Relaxed structures: Fm-3m YP(100) on Fm-3m TiC(100)

5 cells of YP(100) on 8 of TiC(100), with [031] along [001]; the film is strained by −3.5% and −3.5% in the plane and +0.6% along its normal. The learned potential PET-MAD placed the film on the substrate, for up to three pairs of terminations. DFT then relaxed up to 6 Å on each side of the interface, with the rest of the substrate held and the rest of the film rigid, and the same atoms of each slab alone.

The interface (48 C, 25 P, 48 Ti and 25 Y atoms), relaxed in r2SCAN+rVV10:
146
Lattice="6.1178 6.1178 0 -6.1178 6.1178 0 0 0 38.4" pbc="T T F"
C -0.001 0 6.721
C -3.06 3.059 6.721
C -0.001 3.059 6.721
C 3.058 3.059 6.721
C -3.06 6.118 6.721
C -0.001 6.118 6.721
C 3.058 6.118 6.721
C -0.001 9.177 6.721
Ti -1.531 1.53 6.821
Ti 1.528 1.53 6.821
Ti -4.59 4.589 6.821
Ti -1.531 4.589 6.821
Ti 1.528 4.589 6.821
Ti 4.587 4.589 6.821
Ti -1.531 7.648 6.821
Ti 1.528 7.648 6.821
Ti -0.001 0.002 8.91
C 1.528 1.529 8.894
Ti -3.06 3.061 8.91
Ti -0.001 3.061 8.91
Ti 3.058 3.061 8.91
C -1.531 4.588 8.894
C 1.528 4.588 8.894
C 4.587 4.588 8.894
Ti -3.06 6.12 8.91
Ti -0.001 6.12 8.91
Ti 3.058 6.12 8.91
C -1.531 7.647 8.894
C 1.528 7.647 8.894
C 4.587 7.647 8.894
Ti -0.001 9.178 8.91
C 1.528 10.706 8.894
C 0 -0.001 11.047
C -3.059 3.058 11.047
C 0 3.058 11.047
C 3.059 3.058 11.047
C -3.059 6.117 11.047
C 0 6.117 11.047
C 3.058 6.117 11.047
C 0 9.176 11.047
Ti -1.53 1.532 11.055
Ti 1.528 1.532 11.055
Ti -4.589 4.591 11.055
Ti -1.53 4.591 11.055
Ti 1.528 4.591 11.055
Ti 4.587 4.591 11.055
Ti -1.53 7.65 11.055
Ti 1.528 7.649 11.055
Ti -0.001 0.001 13.181
C 1.53 1.54 13.211
Ti -3.06 3.06 13.203
Ti -0.003 3.076 13.213
Ti 3.058 3.06 13.203
C -4.58 4.588 13.211
C -1.531 4.599 13.227
C 1.519 4.588 13.227
Ti -3.044 6.12 13.213
Ti -0.001 6.119 13.221
Ti 3.042 6.117 13.213
C -1.521 7.649 13.227
C 1.529 7.639 13.227
C 4.578 7.65 13.211
Ti 0.001 9.162 13.213
C -1.532 10.698 13.211
C -0.001 0.001 15.29
Ti 1.539 1.549 15.318
Ti -4.571 4.579 15.318
Ti 4.569 7.659 15.318
Ti -1.54 10.689 15.318
C -3.06 3.06 15.391
C -0.028 3.072 15.383
C 3.058 3.06 15.391
Ti -1.525 4.612 15.401
Ti 1.506 4.594 15.4
C -3.048 6.146 15.383
C -0.001 6.119 15.441
C 3.046 6.092 15.382
Ti -1.507 7.643 15.401
Ti 1.523 7.625 15.4
C 0.026 9.165 15.383
Ti -0.001 0.001 17.25
C 1.456 1.541 17.486
Ti -0.064 3.007 17.48
Ti -3.06 3.059 17.461
Ti 3.058 3.061 17.461
C -4.58 4.662 17.487
Ti 3.111 6.056 17.479
Ti -3.112 6.182 17.482
C 4.578 7.575 17.485
Ti 0.062 9.23 17.481
C -1.457 10.698 17.485
C 1.494 4.508 17.627
C -1.612 4.623 17.628
C 1.61 7.612 17.628
C -1.495 7.729 17.629
Ti -0.001 6.118 17.679
P -1.162 2.467 20.236
P 3.643 4.947 20.233
P -3.644 7.272 20.239
P 1.162 9.754 20.236
Y 1.267 3.717 20.312
Y -2.393 4.844 20.311
P 0 6.111 20.339
Y 2.393 7.379 20.311
Y -1.268 8.503 20.311
Y 0 12.227 20.289
Y -1.214 2.446 23.141
P 1.232 3.659 23.147
P -2.452 4.878 23.147
Y 3.664 4.897 23.141
Y -3.665 7.324 23.142
P 2.451 7.343 23.147
P -1.233 8.562 23.147
Y 1.213 9.775 23.141
P -0.001 12.228 23.11
Y 0 6.111 23.167
P -1.224 2.44 26.006
Y 1.223 3.663 26.006
Y -2.447 4.887 26.006
P 3.67 4.887 26.006
P 0 6.11 26.006
P -3.671 7.334 26.006
Y 2.447 7.334 26.006
Y -1.224 8.557 26.006
P 1.223 9.781 26.006
Y 0 12.228 26.006
P 1.222 3.668 28.843
P -2.449 4.892 28.843
P 6.116 6.115 28.843
P 2.445 7.339 28.843
P -1.226 8.562 28.843
Y -1.223 2.444 28.862
Y 3.672 4.891 28.862
Y 0.001 6.114 28.862
Y -3.67 7.338 28.862
Y 1.225 9.785 28.862
Y 1.224 3.668 31.62
Y -2.446 4.892 31.62
Y 2.448 7.339 31.62
Y -1.223 8.563 31.62
Y 0.001 12.233 31.62
P -1.223 2.445 31.749
P 3.672 4.893 31.749
P 0.001 6.116 31.749
P -3.67 7.34 31.749
P 1.225 9.787 31.749

The strained slab of Fm-3m YP(100) alone (25 P and 25 Y atoms), relaxed in r2SCAN+rVV10:
50
Lattice="6.1178 6.1178 0 -6.1178 6.1178 0 0 0 25.6" pbc="T T F"
P -1.222 2.441 7.059
P 3.672 4.888 7.059
P 0.001 6.112 7.059
P -3.67 7.335 7.059
P 1.225 9.783 7.059
Y 1.225 3.665 7.186
Y -2.446 4.888 7.186
Y 2.448 7.335 7.186
Y -1.222 8.559 7.186
Y 0.001 12.229 7.186
Y -1.223 2.439 9.941
Y 3.671 4.886 9.941
Y 0 6.11 9.941
Y -3.67 7.333 9.941
Y 1.224 9.78 9.941
P 1.222 3.664 9.962
P -2.449 4.888 9.962
P 2.445 7.335 9.962
P -1.225 8.558 9.962
P -0.002 12.229 9.962
P -1.221 2.437 12.798
Y 1.226 3.66 12.798
Y -2.445 4.884 12.798
P 3.673 4.884 12.798
P 0.003 6.107 12.798
P -3.668 7.331 12.798
Y 2.45 7.331 12.798
Y -1.221 8.554 12.798
P 1.226 9.778 12.798
Y 0.003 12.225 12.798
P 1.224 3.665 15.635
P -2.446 4.888 15.635
P 2.448 7.336 15.635
P -1.223 8.559 15.635
P 0.001 12.23 15.635
Y -1.22 2.441 15.654
Y 3.674 4.888 15.654
Y 0.004 6.111 15.654
Y -3.667 7.335 15.654
Y 1.227 9.782 15.654
Y 1.227 3.665 18.412
Y -2.444 4.889 18.412
Y 2.451 7.336 18.412
Y -1.22 8.56 18.412
Y 0.003 12.23 18.412
P -1.22 2.442 18.541
P 3.674 4.889 18.541
P 0.004 6.113 18.541
P -3.667 7.336 18.541
P 1.227 9.784 18.541
